Relaxed structures from a DFT study of interstitial Cl in amorphous In-Ga-Zn oxide (In:Ga:Zn = 1:4:1)

They can include metastable forms and reference structures, such as a clean host or a free molecule. Learned potentials proposed many of the starting structures, and made any amorphous part.

A periodic cell (ClGa48In12O102Zn12, charge -1), relaxed in r2SCAN:
175
Lattice="13.0809 0 0 0 13.0809 0 0 0 13.0809" pbc="T T T"
O 5.458 1.396 0.014
O 4.411 8.361 0.025
O 11.17 2.897 0.24
Ga 1.279 10.935 0.191
O 8.78 1.891 0.289
O 2.14 12.569 0.372
O 9.319 8.595 0.569
O 1.416 7.114 0.732
O 3.262 3.774 1.013
O 0.44 1.816 1.116
Ga 4.879 4.677 1.064
O 4.625 11.252 1.137
O 7.91 12.725 1.114
O 9.315 5.155 1.33
Zn 6.527 11.401 1.341
In 6.878 1.727 1.442
O 6.42 3.86 1.442
O 11.878 8.503 1.367
Ga 11.34 12.162 1.392
O 12.456 5.757 1.504
O 0.017 11.751 1.59
Ga 4.948 7.954 1.697
O 1.879 9.952 1.696
Ga 1.377 0.299 1.826
Ga 9.967 2.144 1.778
O 6.768 8.21 1.762
O 4.519 6.194 2.117
Ga 10.251 9.127 2.084
Ga 10.949 4.995 2.199
Ga 0.263 7.37 2.156
O 10.597 0.5 2.265
O 3.049 1.179 2.397
Ga 3.488 10.596 2.407
O 10.396 10.906 2.373
Ga 2.722 2.969 2.548
Zn 7.849 4.461 2.548
Zn 8.967 12.243 2.668
Ga 12.79 2.357 2.78
O 8.421 2.523 2.844
O 11.178 3.226 2.799
Zn 0.406 10.261 2.987
O 4.254 9.003 3.078
O 5.997 0.906 3.174
O 1.091 3.478 3.235
O 7.165 10.775 3.204
Ga 7.391 8.941 3.299
O 0.374 0.724 3.372
O 1.73 6.367 3.546
O 9.191 8.565 3.471
Ga 3.481 5.821 3.603
Ga 4.316 0.272 3.692
O 0.109 8.398 3.684
O 3.229 11.873 3.65
O 3.745 3.961 3.794
O 10.76 5.751 3.89
O 7.737 5.684 3.99
Zn 9.229 6.871 4.337
Zn 7.429 1.685 4.396
O 8.562 12.668 4.509
Zn 0.814 4.636 4.676
O 0.076 11.124 4.689
O 6.576 8.581 4.935
Ga 7.119 11.537 4.904
Ga 0.142 12.937 4.939
O 4.356 6.549 5.048
Ga 1.131 7.566 5.013
O 6.384 3.265 5.069
In 4.456 8.7 5.148
O 4.018 1.346 5.231
Ga 4.572 3.081 5.258
O 5.552 12.311 5.296
O 12.296 3.574 5.362
Ga 10.899 4.734 5.422
O 11.546 0.551 5.465
Ga 7.418 4.726 5.483
Ga 9.774 0.3 5.701
O 2.453 8.669 5.696
O 8.656 1.716 5.98
O 1.011 5.968 5.991
O 9.182 4.368 6.139
O 1.099 0.796 6.208
O 8.905 7.441 6.217
Ga 0.223 10.241 6.291
O 7.825 10.566 6.379
Ga 7.587 8.713 6.492
Ga 4.873 0.275 6.636
O 3.793 4.075 6.66
Ga 4.58 5.747 6.68
O 11.435 6.006 6.677
In 12.487 2.03 6.774
O 6.427 5.485 6.847
O 0.161 8.445 6.755
O 4.707 9.743 6.97
O 1.532 11.217 7.123
Ga 9.16 2.885 7.315
O 11.873 10.625 7.399
O 9.759 12.556 7.37
Ga 10.098 6.914 7.524
O 5.138 1.875 7.606
Ga 0.061 5.976 7.577
Zn 2.1 8.244 7.625
Ga 3.299 10.779 7.55
O 3.594 12.566 7.658
Ga 8.19 11.702 7.831
O 6.804 12.887 7.938
Ga 1.612 13.022 7.867
O 10.781 2.429 7.979
O 4.04 6.883 7.981
O 6.928 8.165 8.129
Ga 11.405 12.159 8.168
O 12.64 0.475 8.281
Cl 0.558 3.822 8.283
In 3.496 2.91 8.426
O 10.246 8.458 8.507
Zn 12.103 8.989 8.455
Ga 6.669 1.502 8.581
O 7.84 2.924 8.565
In 7.326 6.173 8.58
O 9.325 5.754 8.747
O 1.555 6.683 8.663
O 2.112 1.486 8.882
In 4.979 8.7 8.895
O 2.843 9.588 8.944
O 12.167 6.532 9.124
O 8.556 10.704 9.294
Ga 3.189 6.217 9.656
O 1.599 12.191 9.791
In 11.4 1.474 9.857
O 3.351 4.365 9.881
O 0.338 9.02 9.857
Ga 9.373 9.14 9.94
O 11.092 12.277 9.949
O 6.452 5.23 10.115
Ga 0.514 7.206 10.246
O 6.1 1.905 10.296
In 10.801 5.425 10.261
O 5.342 10.146 10.277
Ga 1.516 10.399 10.34
Zn 7.223 3.492 10.448
O 4.583 7.276 10.455
Ga 1.681 0.812 10.599
O 11.2 3.507 10.728
In 7.186 10.732 10.873
O 7.99 8.703 11.039
O 9.716 1.27 11.085
O 10.759 9.575 11.116
O 13.078 1.41 11.203
O 2.049 6.62 11.185
Ga 11.458 11.286 11.4
O 7.538 12.703 11.421
Ga 5.918 0.55 11.526
Ga 5.688 6.235 11.464
O 4.574 12.411 11.573
O 2.822 1.729 11.701
O 8.53 4.109 11.702
O 9.86 6.52 11.743
O 12.496 6.715 11.739
In 2.953 3.775 11.934
O 2.43 9.936 11.941
O 0.095 10.921 11.857
Ga 9.865 2.867 11.987
In 4.52 10.389 12.239
O 0.867 4.114 12.371
O 4.624 5.059 12.363
Ga 8.955 0.164 12.513
Zn 2.645 7.928 12.53
In 11.054 8.051 12.532
Ga 12.876 2.585 12.625
Ga 8.616 5.617 12.745
O 7.062 6.66 12.676
O 10.53 12.155 12.782
O 6.739 10.153 12.872
Zn 3.735 0.457 13.038
Ga 0.451 5.783 12.973
Ga 7.594 8.498 12.986

A periodic cell (ClGa48In12O102Zn12, charge -1), relaxed in HSE06:
175
Lattice="13.0809 0 0 0 13.0809 0 0 0 13.0809" pbc="T T T"
O 5.476 1.36 0.016
O 4.396 8.354 0.03
O 11.175 2.88 0.224
Ga 1.292 10.958 0.19
O 8.784 1.876 0.289
O 2.158 12.581 0.393
O 9.314 8.577 0.566
O 1.404 7.11 0.75
O 3.265 3.752 1.011
O 0.451 1.826 1.107
Ga 4.87 4.667 1.067
O 4.637 11.221 1.121
O 7.913 12.719 1.115
O 9.312 5.157 1.336
Zn 6.538 11.385 1.33
In 6.879 1.724 1.44
O 11.854 8.498 1.363
Ga 11.346 12.16 1.39
O 6.405 3.849 1.451
O 12.436 5.763 1.509
O 0.021 11.759 1.579
Ga 4.942 7.946 1.694
O 1.89 9.978 1.694
Ga 1.386 0.319 1.828
Ga 9.965 2.137 1.772
O 6.758 8.204 1.761
O 4.513 6.185 2.116
Ga 0.223 7.385 2.138
Ga 10.233 9.126 2.077
Ga 10.937 4.998 2.215
O 10.597 0.495 2.254
O 3.03 1.186 2.444
Ga 3.507 10.595 2.402
O 10.397 10.9 2.353
Zn 7.84 4.461 2.547
Ga 2.719 2.974 2.557
Zn 8.977 12.245 2.665
Ga 12.795 2.366 2.762
O 8.421 2.52 2.831
O 11.182 3.224 2.775
Zn 0.422 10.271 2.986
O 4.254 8.994 3.077
O 5.996 0.924 3.171
O 1.088 3.475 3.241
O 7.154 10.767 3.21
Ga 7.374 8.938 3.297
O 0.352 0.728 3.357
O 9.174 8.559 3.457
Ga 3.491 5.819 3.612
O 1.742 6.341 3.575
Ga 4.326 0.284 3.702
O 0.127 8.394 3.671
O 3.291 11.859 3.657
O 3.747 3.961 3.798
O 10.748 5.741 3.908
O 7.743 5.67 4.006
Zn 9.222 6.877 4.346
Zn 7.423 1.702 4.39
O 8.582 12.638 4.51
Zn 0.799 4.64 4.682
O 0.081 11.14 4.682
O 6.565 8.582 4.934
Ga 7.126 11.535 4.904
Ga 0.126 12.951 4.928
Ga 1.14 7.556 5.001
O 6.382 3.273 5.087
O 4.365 6.547 5.055
In 4.448 8.691 5.142
O 4.03 1.355 5.244
Ga 4.572 3.089 5.257
O 5.591 12.351 5.312
O 12.279 3.582 5.383
O 11.54 0.553 5.471
Ga 7.417 4.727 5.5
Ga 10.891 4.745 5.45
Ga 9.772 0.288 5.699
O 2.455 8.652 5.687
O 8.661 1.707 5.964
O 0.974 5.981 5.999
O 1.078 0.798 6.203
O 9.176 4.36 6.156
O 8.904 7.469 6.225
Ga 0.227 10.26 6.28
O 7.812 10.565 6.386
Ga 7.564 8.718 6.493
Ga 4.877 0.286 6.646
O 3.807 4.075 6.668
Ga 4.583 5.752 6.687
O 11.417 6.017 6.703
In 12.476 2.03 6.775
O 0.165 8.473 6.753
O 6.426 5.489 6.859
O 4.692 9.727 6.961
O 1.544 11.225 7.103
Ga 9.153 2.862 7.307
O 11.889 10.655 7.391
O 9.757 12.546 7.365
Ga 10.089 6.945 7.533
Ga 3.3 10.778 7.542
O 5.129 1.868 7.643
Ga 0.05 5.973 7.593
Zn 2.088 8.243 7.619
O 3.597 12.561 7.645
Ga 8.19 11.7 7.833
Ga 1.625 13.025 7.845
O 10.771 2.416 7.975
O 4.024 6.876 7.985
O 6.815 12.887 7.957
O 6.897 8.156 8.119
Ga 11.405 12.177 8.166
O 12.631 0.493 8.284
Cl 0.548 3.82 8.276
In 3.494 2.922 8.424
Zn 12.126 9.016 8.436
O 10.277 8.471 8.525
Ga 6.666 1.493 8.599
O 7.842 2.904 8.559
In 7.309 6.184 8.587
O 1.542 6.688 8.667
O 9.305 5.801 8.758
O 2.115 1.496 8.852
In 4.957 8.692 8.892
O 2.842 9.595 8.935
O 12.17 6.508 9.15
O 8.549 10.7 9.294
Ga 3.174 6.217 9.66
O 1.603 12.204 9.774
In 11.391 1.481 9.854
O 3.335 4.362 9.884
O 0.343 9.032 9.859
Ga 9.401 9.166 9.947
O 11.103 12.276 9.947
O 6.464 5.226 10.116
In 10.778 5.421 10.245
O 6.14 1.883 10.32
Ga 0.506 7.219 10.252
O 5.352 10.107 10.288
Ga 1.519 10.415 10.34
Zn 7.238 3.49 10.441
O 4.591 7.251 10.441
Ga 1.665 0.833 10.56
O 11.17 3.513 10.708
In 7.185 10.707 10.869
O 8.024 8.707 11.039
O 9.724 1.262 11.088
O 10.771 9.587 11.14
O 13.076 1.437 11.182
O 2.043 6.638 11.182
Ga 11.474 11.297 11.401
O 7.558 12.664 11.433
Ga 5.953 0.523 11.535
Ga 5.683 6.215 11.461
O 4.606 12.388 11.559
O 2.812 1.736 11.668
O 8.528 4.095 11.721
O 9.88 6.494 11.756
O 12.508 6.75 11.761
O 0.116 10.954 11.849
In 2.946 3.771 11.937
O 2.434 9.952 11.939
Ga 9.866 2.857 11.985
In 4.525 10.372 12.236
O 0.868 4.124 12.382
O 4.619 5.045 12.366
Ga 8.966 0.153 12.517
Zn 2.624 7.938 12.544
In 11.041 8.047 12.529
Ga 12.88 2.589 12.62
Ga 8.621 5.609 12.746
O 7.069 6.654 12.656
O 10.545 12.159 12.781
O 6.74 10.132 12.861
Zn 3.735 0.449 12.973
Ga 0.439 5.79 12.981
Ga 7.596 8.486 12.977

A periodic cell (Ga48In12O102Zn12), relaxed in r2SCAN:
174
Lattice="13.0809 0 0 0 13.0809 0 0 0 13.0809" pbc="T T T"
O 5.49 1.358 0.071
O 4.476 8.377 0.058
Ga 1.356 10.92 0.178
O 2.054 12.638 0.262
O 9.096 1.91 0.494
O 9.355 8.533 0.69
O 1.47 7.168 0.754
O 0.12 1.854 0.954
O 3.372 3.709 0.96
Ga 4.927 4.701 1.056
O 4.626 11.306 1.173
O 7.94 12.819 1.257
O 6.478 3.872 1.434
O 9.275 5.15 1.368
Zn 6.527 11.471 1.402
O 12.48 5.785 1.527
O 11.929 8.504 1.477
Ga 11.316 12.144 1.507
Ga 1.158 0.36 1.65
In 6.778 1.737 1.587
O 0.009 11.794 1.597
Ga 5.004 7.962 1.734
O 1.941 10.061 1.753
O 6.811 8.285 1.85
O 4.556 6.196 2.124
Ga 9.774 1.986 2.244
Ga 10.917 5.119 2.215
Ga 0.375 7.36 2.24
Ga 10.289 9.058 2.201
O 2.869 1.184 2.321
O 11.126 3.251 2.407
O 10.37 10.855 2.413
O 10.603 0.42 2.51
Ga 2.703 3.017 2.486
Ga 3.569 10.607 2.496
Zn 7.822 4.478 2.63
Ga 12.742 2.455 2.735
Zn 8.937 12.119 2.808
Zn 0.439 10.286 3.01
O 8.238 2.455 3.079
O 1.056 3.579 3.085
O 4.303 8.991 3.126
O 5.83 0.87 3.192
O 0.307 0.827 3.303
Ga 7.423 8.982 3.41
O 7.141 10.829 3.371
O 1.751 6.414 3.541
Ga 4.104 0.389 3.57
Ga 3.497 5.851 3.615
O 9.216 8.549 3.603
O 3.72 3.972 3.748
O 0.176 8.444 3.735
O 3.488 11.796 3.861
O 10.748 5.727 3.952
O 7.786 5.617 4.119
Zn 9.219 6.858 4.506
O 8.653 12.653 4.619
Zn 7.186 1.443 4.718
Zn 0.812 4.608 4.66
O 0.043 11.239 4.657
Ga 0.077 13.069 4.914
O 4.443 6.524 5.04
O 6.34 3.207 5.127
Ga 1.119 7.566 5.104
O 6.672 8.553 5.053
Ga 7.187 11.576 5.095
O 3.88 1.402 5.163
Ga 4.523 3.123 5.24
O 12.258 3.471 5.2
In 4.522 8.655 5.198
Ga 10.934 4.692 5.479
O 11.561 0.686 5.569
Ga 7.462 4.591 5.576
O 6.144 12.916 5.705
Ga 9.81 0.358 5.806
O 2.522 8.619 5.753
O 1.019 5.917 5.977
O 8.688 1.746 6.139
O 1.119 0.802 6.197
Ga 0.143 10.277 6.213
O 9.232 4.35 6.264
O 9.045 7.42 6.417
O 7.84 10.579 6.545
Ga 4.673 0.429 6.61
O 3.758 4.157 6.582
Ga 7.69 8.706 6.612
Ga 4.659 5.761 6.704
O 0.166 8.486 6.673
O 11.565 5.807 6.824
In 12.642 2.163 6.911
O 6.488 5.446 6.9
O 4.756 9.787 6.962
O 1.433 11.142 7.18
O 11.751 10.538 7.329
Ga 9.214 2.881 7.5
Ga 3.241 10.705 7.477
O 3.507 12.497 7.526
O 9.772 12.605 7.481
Zn 2.067 8.184 7.644
O 4.968 1.904 7.681
O 0.848 3.675 7.691
Ga 0.276 5.447 7.659
Ga 10.235 6.708 7.681
Ga 1.564 12.958 7.84
O 4.113 6.9 7.999
Ga 8.214 11.751 8.002
O 12.622 0.384 8.249
O 10.886 2.567 8.242
In 2.923 3.104 8.2
O 6.989 8.131 8.214
Ga 11.403 12.06 8.173
Zn 12.184 8.955 8.373
Ga 6.51 1.53 8.646
O 7.772 2.93 8.611
In 7.439 6.13 8.605
O 1.598 6.578 8.615
O 6.915 12.838 8.582
O 10.497 8.141 8.826
O 2.068 1.391 8.869
O 9.42 5.576 8.918
In 5.024 8.727 8.907
O 2.866 9.549 8.933
O 12.424 5.848 9.316
O 8.703 10.594 9.337
Ga 3.236 6.233 9.659
O 3.312 4.374 9.816
O 0.368 8.893 9.82
O 1.596 12.11 9.82
In 11.408 1.237 9.874
Ga 9.457 9.036 10.046
O 11.138 12.175 9.993
O 6.527 5.324 10.193
Ga 0.524 7.059 10.214
O 5.436 10.131 10.327
Ga 1.553 10.303 10.329
O 6.091 1.961 10.415
Zn 7.183 3.542 10.46
In 10.877 5.347 10.543
O 4.575 7.327 10.49
Ga 1.744 0.736 10.58
In 7.283 10.756 10.884
O 0.038 1.471 11.067
O 8.031 8.704 11.138
O 9.795 1.327 11.175
O 2.076 6.64 11.183
O 10.761 9.561 11.269
Ga 5.72 6.338 11.498
Ga 11.493 11.235 11.496
Ga 5.982 0.547 11.557
O 4.622 12.418 11.597
O 7.623 12.71 11.57
O 2.759 1.726 11.744
O 8.579 4.139 11.701
O 12.507 6.725 11.782
O 11.418 3.657 11.9
In 3.107 3.756 11.854
O 9.87 6.544 11.855
O 2.496 9.93 11.948
O 0.121 10.802 11.9
Ga 9.775 2.853 12.151
In 4.596 10.398 12.264
Ga 13.041 2.728 12.398
O 1.059 4.199 12.382
O 4.692 5.086 12.353
Zn 2.721 7.927 12.506
Ga 9.005 0.145 12.67
In 11.115 8.05 12.653
Ga 8.581 5.655 12.798
O 7.05 6.706 12.774
O 6.813 10.226 12.938
O 10.588 12.195 12.862
Zn 3.736 0.447 13.025
Ga 0.525 5.837 12.995
Ga 7.644 8.55 13.068
